Relaxed structures from a DFT study of a free-standing (111) film of 5 cation layers cut from monoclinic (P21/c) ZrO2; bare

They can include metastable forms, forms that only their symmetry keeps from distorting, and reference structures, such as a clean host or a free molecule. Many lattices were held, and may come from another functional. Learned potentials proposed many of the starting structures, and made any amorphous part.

A film (40 O and 20 Zr atoms), relaxed in r2SCAN+rVV10:
60
Lattice="7.3283 0 0 -3.1496 6.743 0 0 0 27.6" pbc="T T F"
O -1.173 6.109 7.021
O 1.761 5.433 7.281
O -0.33 1.243 7.354
O 3.478 2.072 7.537
Zr 5.24 0.672 8.02
Zr 1.648 1.071 7.965
Zr -0.14 4.872 8.215
Zr 3.195 4.129 8.285
O 1.286 3.244 8.629
O 5.264 4.112 8.669
O 0.14 6.662 9.144
O 3.133 5.989 9.278
O 5.491 1.628 9.817
O 1.118 0.983 10.016
O 3.277 3.443 10.241
O -0.159 4.413 10.426
Zr 5.304 3.423 10.748
Zr 1.365 2.955 10.865
Zr 6.561 0.22 11.041
Zr -0.481 6.524 11.158
O -2.376 5.531 11.485
O 1.517 6.538 11.677
O -0.465 2.211 11.873
O 2.419 1.545 12.125
O 1.82 3.976 12.613
O 4.706 3.273 12.84
O -0.423 5.667 13.132
O 3.48 6.685 13.286
Zr -2.33 5.223 13.717
Zr 1.579 5.71 13.662
Zr 6.253 2.061 13.937
Zr 2.834 2.548 13.882
O 4.353 1.086 14.313
O 0.926 2.105 14.468
O 3.125 4.498 14.76
O -1.316 3.796 14.986
O -1.916 6.226 15.474
O 0.968 5.56 15.727
O 6.316 1.233 15.923
O 2.879 2.239 16.114
Zr 0.985 1.247 16.441
Zr 4.421 0.807 16.558
Zr -0.862 4.817 16.735
Zr 2.527 4.346 16.852
O 0.662 3.358 17.174
O 4.555 4.327 17.359
O 2.535 0.045 17.583
O 2.341 6.143 17.782
O 4.698 1.781 18.322
O 0.364 1.108 18.456
O 2.567 3.659 18.931
O -0.783 4.526 18.97
Zr 4.636 3.641 19.315
Zr 0.642 2.898 19.385
Zr 5.741 0.354 19.579
Zr -1.144 6.701 19.635
O 4.353 5.699 20.062
O 0.833 6.527 20.246
O 6.071 2.336 20.318
O 1.676 1.662 20.579
